Relaxed structures: Mn2CrTe6

In Mn2CrTe6, every Te atom was replaced by S or Se. Each began in the structure of Mn2CrTe6, and the atoms and the lattice relaxed within its symmetry.

Mn2CrTe6 (C2/m), spin-polarized, relaxed in rev-vdW-DF2 (VASP):
{"group": "C2/m", "cell": {"a": 13.686, "b": 3.826, "c": 8.916, "beta": 103.03}, "sites": [["Cr", "2a", 0, 0, 0], ["Mn", "4i", 0.1666, 0.5, 0.3323], ["Te", "4i", 0.027, 0, 0.3073], ["Te", "4i", 0.1407, 0.5, 0.0262], ["Te", "4i", 0.194, 0.5, 0.6405]]}
